Relaxed crystal structures

Li4Mn3CrO8 (C2/m), relaxed in r2SCAN+U:
{"group": "C2/m", "cell": {"a": 10.525, "b": 5.674, "c": 5.762, "beta": 122.6}, "sites": [["Li", "2a", 0, 0, 0], ["Li", "2b", 0, 0.5, 0], ["Li", "4f", 0.25, 0.25, 0.5], ["Mn", "2c", 0, 0, 0.5], ["Mn", "4e", 0.25, 0.25, 0], ["Cr", "2d", 0, 0.5, 0.5], ["O", "4i", 0.2566, 0, 0.782], ["O", "4i", 0.2702, 0, 0.2521], ["O", "8j", 0.0041, 0.2431, 0.2705]]}

LiMnCrO3 (C2), relaxed in r2SCAN+U:
{"group": "C2", "cell": {"a": 5.164, "b": 8.999, "c": 5.192, "beta": 108.47}, "sites": [["Cr", "2a", 0, 0.167, 0], ["Cr", "2a", 0, 0.8354, 0], ["Mn", "2a", 0, 0.5051, 0], ["Mn", "2b", 0, 0.3443, 0.5], ["Li", "2b", 0, 0.0104, 0.5], ["Li", "2b", 0, 0.6816, 0.5], ["O", "4c", 0.2176, 0.0008, 0.2334], ["O", "4c", 0.2487, 0.3233, 0.2288], ["O", "4c", 0.2514, 0.6806, 0.2296]]}

LiMn4CrO6 (C2), relaxed in r2SCAN+U:
{"group": "C2", "cell": {"a": 5.335, "b": 9.178, "c": 5.31, "beta": 109.39}, "sites": [["Cr", "2a", 0, 0.1667, 0], ["Li", "2a", 0, 0.8316, 0], ["Mn", "2a", 0, 0.502, 0], ["Mn", "2b", 0, 0.3362, 0.5], ["Mn", "2b", 0, -0.0022, 0.5], ["Mn", "2b", 0, 0.6704, 0.5], ["O", "4c", 0.2361, 0.0114, 0.2413], ["O", "4c", 0.2344, 0.3239, 0.2408], ["O", "4c", 0.2653, 0.6688, 0.2347]]}

Mn3Cr2O6 (C2/m), relaxed in r2SCAN+U:
{"group": "C2/m", "cell": {"a": 5.144, "b": 9.214, "c": 5.296, "beta": 107.97}, "sites": [["Cr", "4g", 0, 0.1622, 0], ["Mn", "2b", 0, 0.5, 0], ["Mn", "4h", 0, 0.6622, 0.5], ["O", "4i", 0.2314, 0, 0.2235], ["O", "8j", 0.2401, 0.3131, 0.2215]]}
